Relaxed structures: Fd-3m ZrW2(110) on Fm-3m GeTe(110)

2 cells of ZrW2(110) on 3 of GeTe(110), with [001] along [1-1-2]; the film is strained by −4.3% and −4.3% in the plane and +3.3% along its normal. The learned potential PET-MAD placed the film on the substrate, for up to three pairs of terminations. DFT then relaxed up to 6 Å on each side of the interface, with the rest of the substrate held and the rest of the film rigid, and the same atoms of each slab alone.

The interface (33 Ge, 33 Te, 40 W and 20 Zr atoms), relaxed in r2SCAN+rVV10:
126
Lattice="4.2036 5.9447 0 -8.4071 5.9447 0 0 0 48" pbc="T T F"
Te 0.003 2.885 6.561
Te -4.201 8.83 6.561
Te 0.002 8.83 6.561
Ge 0.003 0.172 6.854
Ge -4.2 6.117 6.854
Ge 0.003 6.117 6.854
Ge -2.098 3.04 8.448
Ge 2.106 3.04 8.448
Ge -2.098 8.985 8.448
Te -6.303 5.878 8.691
Te -2.099 5.878 8.691
Te 2.104 5.878 8.691
Te 0 2.919 10.891
Te -4.204 8.864 10.891
Te 0 8.864 10.891
Ge 0.002 0.193 10.974
Ge -4.202 6.138 10.974
Ge 0.002 6.138 10.974
Ge -2.102 2.972 12.927
Ge 2.102 2.972 12.927
Te -6.305 5.945 12.927
Te -2.102 5.945 12.927
Te 2.102 5.945 12.927
Ge -2.102 8.917 12.927
Ge 0 0 15.029
Te -4.204 2.972 15.029
Te 0 2.972 15.029
Ge -4.204 5.945 15.029
Ge 0 5.945 15.029
Te -4.204 8.917 15.029
Ge -2.102 2.972 17.13
Ge 2.102 2.972 17.13
Te -6.305 5.945 17.13
Te -2.102 5.945 17.13
Te 2.102 5.945 17.13
Ge -2.102 8.917 17.13
Ge 0 0 19.232
Te -4.204 2.972 19.232
Te 0 2.972 19.232
Ge -4.204 5.945 19.232
Ge 0 5.945 19.232
Te -4.204 8.917 19.232
Ge -2.102 2.972 21.334
Ge 2.102 2.972 21.334
Te -6.305 5.945 21.334
Te -2.102 5.945 21.334
Te 2.102 5.945 21.334
Ge -2.102 8.917 21.334
Te -0.014 8.911 23.434
Te 0.004 2.994 23.456
Ge -4.233 5.839 23.529
Ge -4.153 11.797 23.532
Te -4.206 8.926 23.561
Ge -0.005 5.85 23.733
Ge -2.108 2.779 25.281
Te -6.297 5.904 25.362
Ge -6.363 8.624 25.536
Ge -2.084 8.741 25.466
Te -2.207 5.957 25.702
Te 2.175 6.011 25.734
Te -4.168 9.12 27.683
Te -3.833 3.141 27.89
Te -0.374 3.189 27.908
Ge -4.765 6.113 28.229
Ge -0.002 6.146 28.154
Ge -7.828 6.181 28.217
W -2.236 5.359 28.68
W 2.243 6.892 28.712
W -6.332 8.279 28.978
W -2.035 9.928 29.044
W -2.097 3.171 30.3
W -0.022 1.686 30.448
Zr -3.624 7.632 30.392
Zr -4.764 10.607 30.395
W -4.156 4.668 30.462
Zr 0.541 4.656 30.468
W -6.295 6.153 30.474
Zr -0.52 7.636 30.474
W -2.082 5.406 31.766
W 2.103 6.883 31.769
W -6.278 8.389 31.802
W -2.113 9.852 31.814
Zr -3.651 3.185 33.175
Zr -0.535 3.158 33.171
W 2.109 4.662 33.186
Zr -4.714 6.135 33.191
W 0.009 6.144 33.177
Zr -7.879 6.158 33.19
W -2.093 7.625 33.188
W -4.196 9.116 33.186
W -2.093 5.401 34.608
W 2.11 6.887 34.608
W -6.297 8.373 34.608
W -2.094 9.859 34.608
W 0.009 1.684 35.997
W -2.09 3.171 35.997
W -4.194 4.656 35.997
Zr 0.537 4.66 35.997
W -6.294 6.144 35.997
Zr -3.666 7.633 35.997
Zr -0.517 7.628 35.996
Zr -4.721 10.6 35.996
W -2.094 5.398 37.373
W 2.113 6.89 37.374
W -6.297 8.37 37.373
W -2.09 9.862 37.374
Zr -3.657 3.185 38.774
Zr -0.525 3.156 38.775
W 2.114 4.656 38.774
Zr -4.729 6.128 38.775
W 0.011 6.142 38.773
Zr -7.861 6.157 38.774
W -2.089 7.628 38.774
W -4.193 9.114 38.773
W -2.091 5.393 40.212
W 2.12 6.889 40.211
W -6.295 8.366 40.212
W -2.084 9.861 40.211
Zr 0.522 4.638 41.395
Zr -3.681 7.61 41.395
Zr -0.499 7.65 41.395
Zr -4.702 10.623 41.395
W 0.018 1.68 41.513
W -2.08 3.168 41.511
W -4.186 4.652 41.513
W -6.284 6.14 41.511

The strained slab of Fd-3m ZrW2(110) alone (40 W and 20 Zr atoms), relaxed in r2SCAN+rVV10:
60
Lattice="4.2036 5.9447 0 -8.4071 5.9447 0 0 0 25.6" pbc="T T F"
W -1.995 5.541 6.64
W 1.995 6.726 6.64
W -6.199 8.513 6.64
W -2.208 9.699 6.64
W 0 1.675 7.75
W -2.102 3.161 7.75
W -4.204 4.647 7.75
W -6.306 6.133 7.75
Zr 0.519 4.638 7.869
Zr -3.684 7.611 7.87
Zr -0.519 7.629 7.869
Zr -4.723 10.601 7.869
W -2.101 5.392 9.205
W 2.1 6.875 9.205
W -6.304 8.364 9.205
W -2.103 9.848 9.205
Zr -3.672 3.171 10.587
Zr -0.532 3.152 10.587
W 2.102 4.648 10.625
Zr -7.875 6.143 10.587
Zr -4.736 6.125 10.587
W 0 6.134 10.625
W -2.102 7.62 10.625
W -4.204 9.106 10.625
W -2.102 5.391 12.015
W 2.101 6.877 12.016
W -6.306 8.363 12.015
W -2.103 9.849 12.016
W 0 1.674 13.405
W -2.099 3.161 13.404
W -4.203 4.646 13.405
Zr 0.528 4.65 13.404
W -6.303 6.134 13.404
Zr -3.675 7.623 13.404
Zr -0.526 7.618 13.403
Zr -4.73 10.59 13.403
W -2.103 5.388 14.78
W 2.104 6.88 14.782
W -6.306 8.36 14.78
W -2.099 9.852 14.782
Zr -0.534 3.146 16.182
Zr -3.666 3.175 16.181
W 2.106 4.646 16.181
Zr -7.87 6.147 16.181
Zr -4.738 6.118 16.182
W 0.002 6.132 16.18
W -2.098 7.618 16.181
W -4.202 9.104 16.18
W -2.1 5.383 17.619
W 2.111 6.879 17.618
W -6.304 8.356 17.619
W -2.093 9.851 17.618
Zr 0.513 4.628 18.802
Zr -3.69 7.6 18.802
Zr -0.508 7.64 18.802
Zr -4.711 10.613 18.802
W 0.009 1.67 18.92
W -2.089 3.158 18.918
W -4.195 4.642 18.92
W -6.293 6.13 18.918

The interface (33 Ge, 33 Te, 40 W and 20 Zr atoms), relaxed in r2SCAN+rVV10:
126
Lattice="4.2036 5.9447 0 -8.4071 5.9447 0 0 0 50.4" pbc="T T F"
Te 0.003 2.885 7.357
Te -4.201 8.83 7.357
Te 0.002 8.83 7.357
Ge 0.003 0.172 7.65
Ge -4.2 6.117 7.65
Ge 0.003 6.117 7.65
Ge -2.098 3.04 9.244
Ge 2.106 3.04 9.244
Ge -2.098 8.985 9.244
Te -6.303 5.878 9.486
Te -2.099 5.878 9.486
Te 2.104 5.878 9.486
Te 0 2.919 11.687
Te -4.204 8.864 11.687
Te 0 8.864 11.687
Ge 0.002 0.193 11.77
Ge -4.202 6.138 11.77
Ge 0.002 6.138 11.77
Ge -2.102 2.972 13.723
Ge 2.102 2.972 13.723
Te -6.305 5.945 13.723
Te -2.102 5.945 13.723
Te 2.102 5.945 13.723
Ge -2.102 8.917 13.723
Ge 0 0 15.825
Te -4.204 2.972 15.825
Te 0 2.972 15.825
Ge -4.204 5.945 15.825
Ge 0 5.945 15.825
Te -4.204 8.917 15.825
Ge -2.102 2.972 17.926
Ge 2.102 2.972 17.926
Te -6.305 5.945 17.926
Te -2.102 5.945 17.926
Te 2.102 5.945 17.926
Ge -2.102 8.917 17.926
Ge 0 0 20.028
Te -4.204 2.972 20.028
Te 0 2.972 20.028
Ge -4.204 5.945 20.028
Ge 0 5.945 20.028
Te -4.204 8.917 20.028
Ge -2.102 2.972 22.13
Ge 2.102 2.972 22.13
Te -6.305 5.945 22.13
Te -2.102 5.945 22.13
Te 2.102 5.945 22.13
Ge -2.102 8.917 22.13
Te -0.045 8.898 24.201
Te 0.004 2.953 24.328
Ge -4.174 5.834 24.332
Te -4.25 8.898 24.285
Ge -4.291 11.751 24.289
Ge 0.011 5.801 24.435
Ge -2.163 2.753 26.127
Ge -2.106 8.783 26.137
Te -6.232 5.857 26.185
Te 2.114 5.956 26.342
Te -2.165 6.02 26.468
Ge -6.334 8.621 26.535
Te -4.254 3.144 28.451
Te -0.546 3.62 28.518
Te -4.108 9.409 28.524
Ge 0.226 0.363 28.595
Ge -5.007 6.325 28.764
W -2.549 5.475 29.324
W -6.569 8.4 29.4
Ge 1.64 6.655 29.702
W -0.374 1.743 30.821
W -2.465 3.224 30.759
W -4.608 4.677 30.837
W -6.621 6.195 30.908
Zr -0.891 7.639 30.929
Zr 0.176 4.747 31.031
Zr 3.345 4.749 30.985
Zr -3.99 7.667 30.99
W -2.46 5.434 32.248
W -6.625 8.453 32.236
W 1.767 6.984 32.324
W -2.444 9.914 32.276
Zr -0.876 3.224 33.646
Zr -4.016 3.252 33.648
Zr 0.194 0.287 33.672
W 1.758 4.722 33.69
Zr -5.081 6.182 33.657
W -0.352 6.208 33.674
W -2.451 7.682 33.664
W -4.537 9.184 33.674
W 1.76 2.497 35.074
W -2.442 5.459 35.076
W 1.759 6.955 35.092
W -2.439 9.92 35.094
W -0.341 1.75 36.488
W -2.441 3.237 36.487
W -4.545 4.723 36.488
Zr 0.187 4.726 36.487
Zr 3.336 4.722 36.486
W -6.644 6.21 36.487
Zr -4.017 7.699 36.487
Zr -0.868 7.694 36.486
W 1.755 2.486 37.879
W -2.449 5.458 37.879
W 1.764 6.958 37.866
W -2.44 9.93 37.866
Zr 0.185 0.263 39.272
Zr -4.019 3.236 39.272
Zr -0.874 3.223 39.27
W 1.77 4.745 39.257
Zr -5.078 6.195 39.27
W -0.319 6.221 39.256
W -2.433 7.718 39.257
W -4.523 9.194 39.256
W 1.76 2.488 40.611
W -2.444 5.461 40.611
W 1.788 6.983 40.714
W -2.415 9.955 40.714
Zr 0.173 4.694 41.924
Zr 3.328 4.708 41.931
Zr -4.031 7.666 41.924
Zr -0.875 7.681 41.931
W -0.362 1.739 42.099
W -2.436 3.207 42.092
W -4.565 4.711 42.099
W -6.639 6.179 42.092
W -2.387 5.531 43.163
W -6.59 8.504 43.163

The strained slab of Fd-3m ZrW2(110) alone (40 W and 20 Zr atoms), relaxed in r2SCAN+rVV10:
60
Lattice="4.2036 5.9447 0 -8.4071 5.9447 0 0 0 26.88" pbc="T T F"
W -2.435 5.469 6.682
W -6.638 8.441 6.682
W -0.386 1.696 7.822
W -2.471 3.171 7.822
W -4.589 4.668 7.822
W -6.675 6.143 7.822
Zr -0.904 7.633 7.848
Zr -5.107 10.606 7.848
Zr 0.129 4.636 7.908
Zr -4.074 7.609 7.908
W 1.741 6.915 9.165
W -2.463 9.888 9.165
W -2.466 5.425 9.276
W -6.67 8.397 9.276
Zr -4.046 3.19 10.609
Zr -0.907 3.171 10.62
W 1.741 4.691 10.626
Zr -5.111 6.143 10.62
Zr -8.25 6.163 10.609
W -0.356 6.174 10.626
W -2.463 7.663 10.626
W -4.56 9.146 10.626
W -2.468 5.422 12.036
W 1.738 6.911 12.036
W -6.672 8.395 12.036
W -2.466 9.884 12.037
W -0.363 1.711 13.441
W -2.463 3.198 13.44
W -4.567 4.684 13.441
Zr 0.165 4.688 13.441
W -6.666 6.171 13.44
Zr -4.039 7.66 13.441
Zr -0.89 7.655 13.44
Zr -5.093 10.627 13.44
W -2.47 5.419 14.832
W 1.742 6.919 14.819
W -6.674 8.392 14.832
W -2.462 9.891 14.819
Zr -4.041 3.197 16.226
Zr -0.896 3.183 16.224
W 1.749 4.706 16.21
Zr -8.244 6.169 16.226
Zr -5.099 6.156 16.224
W -0.341 6.182 16.209
W -2.455 7.679 16.21
W -4.545 9.155 16.209
W -2.466 5.422 17.565
W -6.669 8.394 17.565
W 1.766 6.944 17.667
W -2.437 9.916 17.667
Zr 0.151 4.655 18.877
Zr -4.053 7.627 18.877
Zr -0.897 7.642 18.884
Zr -5.101 10.614 18.884
W -2.457 3.168 19.046
W -6.661 6.14 19.046
W -0.384 1.7 19.053
W -4.587 4.672 19.053
W -2.409 5.492 20.116
W -6.612 8.465 20.116

The interface (33 Ge, 33 Te, 40 W and 20 Zr atoms), relaxed in r2SCAN+rVV10:
126
Lattice="4.2036 5.9447 0 -8.4071 5.9447 0 0 0 50.4" pbc="T T F"
Te 0.003 2.885 7.198
Te -4.201 8.83 7.198
Te 0.002 8.83 7.198
Ge 0.003 0.172 7.491
Ge -4.2 6.117 7.491
Ge 0.003 6.117 7.491
Ge -2.098 3.04 9.085
Ge 2.106 3.04 9.085
Ge -2.098 8.985 9.085
Te -6.303 5.878 9.327
Te -2.099 5.878 9.327
Te 2.104 5.878 9.327
Te 0 2.919 11.528
Te -4.204 8.864 11.528
Te 0 8.864 11.528
Ge 0.002 0.193 11.611
Ge -4.202 6.138 11.611
Ge 0.002 6.138 11.611
Ge -2.102 2.972 13.564
Ge 2.102 2.972 13.564
Te -6.305 5.945 13.564
Te -2.102 5.945 13.564
Te 2.102 5.945 13.564
Ge -2.102 8.917 13.564
Ge 0 0 15.666
Te -4.204 2.972 15.666
Te 0 2.972 15.666
Ge -4.204 5.945 15.666
Ge 0 5.945 15.666
Te -4.204 8.917 15.666
Ge -2.102 2.972 17.767
Ge 2.102 2.972 17.767
Te -6.305 5.945 17.767
Te -2.102 5.945 17.767
Te 2.102 5.945 17.767
Ge -2.102 8.917 17.767
Ge 0 0 19.869
Te -4.204 2.972 19.869
Te 0 2.972 19.869
Ge -4.204 5.945 19.869
Ge 0 5.945 19.869
Te -4.204 8.917 19.869
Ge -2.102 2.972 21.971
Ge 2.102 2.972 21.971
Te -6.305 5.945 21.971
Te -2.102 5.945 21.971
Te 2.102 5.945 21.971
Ge -2.102 8.917 21.971
Te -4.158 2.959 24.087
Te -0.095 2.961 24.101
Te -4.188 8.895 24.114
Ge -0.047 0.119 24.305
Ge -4.223 6.02 24.308
Ge -0.045 6.065 24.308
Ge -2.116 3.22 26.03
Ge 2.098 3.272 25.992
Ge -2.136 9.126 26.036
Te -6.308 5.907 26.208
Te 2.044 5.973 26.226
Te -2.11 5.939 26.253
Te -4.293 9.274 28.011
Te 0.363 2.576 28.469
Te -0.985 8.796 29.376
Ge -5.013 7.349 29.612
Ge -0.972 4.729 29.696
Ge 3.009 5.853 29.745
W -7.311 6.732 30.786
W -1.069 2.266 30.88
Zr 1.614 3.73 30.912
W -3.072 3.789 30.946
W -5.22 5.227 30.933
Zr -3.604 9.762 30.889
Zr -2.583 6.663 31.003
Zr 0.626 6.731 31.001
W -0.951 4.502 32.346
W -5.192 7.501 32.287
W -1.005 8.918 32.311
W 3.242 5.996 32.355
Zr -2.543 2.278 33.722
Zr 0.592 2.257 33.681
Zr -3.627 5.213 33.708
W 1.134 5.244 33.72
Zr -6.735 5.253 33.681
W -0.982 6.724 33.726
W -3.089 8.209 33.703
W -5.174 9.697 33.694
W -0.975 4.5 35.129
W 3.234 5.98 35.123
W -5.191 7.468 35.111
W -0.984 8.954 35.126
W -0.977 2.269 36.532
W -3.081 3.754 36.533
Zr 1.651 3.758 36.533
W -5.18 5.241 36.532
W -7.285 6.726 36.533
Zr -2.553 6.73 36.533
Zr 0.596 6.726 36.532
Zr -3.607 9.698 36.532
W -0.981 4.498 37.921
W 3.224 5.985 37.921
W -5.184 7.471 37.921
W -0.98 8.957 37.921
Zr -2.558 2.263 39.311
Zr 0.601 2.272 39.309
Zr -6.761 5.235 39.311
Zr -3.602 5.245 39.309
W 1.124 5.239 39.299
W -0.976 6.727 39.3
W -3.08 8.211 39.299
W -5.18 9.699 39.3
W -0.984 4.486 40.699
W 3.233 5.992 40.699
W -5.188 7.458 40.699
W -0.97 8.964 40.699
Zr 1.632 3.723 42.003
Zr -2.571 6.695 42.003
Zr 0.62 6.751 42.004
Zr -3.583 9.723 42.004
W -0.974 2.262 42.193
W -3.075 3.749 42.19
W -5.177 5.234 42.193
W -7.279 6.722 42.19
W -0.831 4.698 43.256
W 3.082 5.776 43.257
W -5.035 7.67 43.256
W -1.121 8.749 43.257

The strained slab of Fd-3m ZrW2(110) alone (40 W and 20 Zr atoms), relaxed in r2SCAN+rVV10:
60
Lattice="4.2036 5.9447 0 -8.4071 5.9447 0 0 0 25.6" pbc="T T F"
W -1.075 2.287 6.603
W -3.176 3.774 6.603
W -5.279 5.259 6.603
W -7.38 6.746 6.603
Zr 1.508 3.711 6.704
Zr -2.696 6.683 6.704
Zr 0.546 6.809 6.704
Zr -3.658 9.781 6.704
W -1.073 4.519 7.966
W 3.128 6.001 7.966
W -5.277 7.491 7.966
W -1.076 8.973 7.966
Zr -2.636 2.309 9.365
Zr 0.486 2.266 9.365
Zr -3.717 5.239 9.365
Zr -6.84 5.281 9.365
W 1.027 5.26 9.374
W -1.075 6.746 9.374
W -3.177 8.232 9.374
W -5.279 9.719 9.374
W -1.074 4.52 10.796
W 3.126 6.001 10.796
W -5.277 7.492 10.797
W -1.077 8.973 10.796
W -1.074 2.288 12.196
W -3.178 3.773 12.197
Zr 1.554 3.777 12.196
W -5.277 5.26 12.196
W -7.381 6.745 12.197
Zr -2.65 6.749 12.196
Zr 0.499 6.745 12.195
Zr -3.704 9.717 12.195
W -1.078 4.517 13.585
W 3.127 6.004 13.585
W -5.281 7.49 13.585
W -1.077 8.976 13.585
Zr -2.655 2.282 14.975
Zr 0.504 2.291 14.972
Zr -6.858 5.254 14.975
Zr -3.699 5.264 14.972
W 1.027 5.258 14.963
W -1.073 6.746 14.963
W -3.177 8.23 14.963
W -5.277 9.718 14.963
W -1.081 4.505 16.363
W 3.136 6.011 16.363
W -5.285 7.477 16.363
W -1.067 8.983 16.363
Zr 1.535 3.742 17.667
Zr -2.668 6.714 17.667
Zr 0.523 6.77 17.668
Zr -3.68 9.742 17.668
W -1.071 2.281 17.856
W -3.172 3.768 17.854
W -5.274 5.254 17.856
W -7.376 6.741 17.854
W -0.928 4.717 18.92
W 2.986 5.795 18.921
W -5.132 7.69 18.92
W -1.218 8.768 18.921
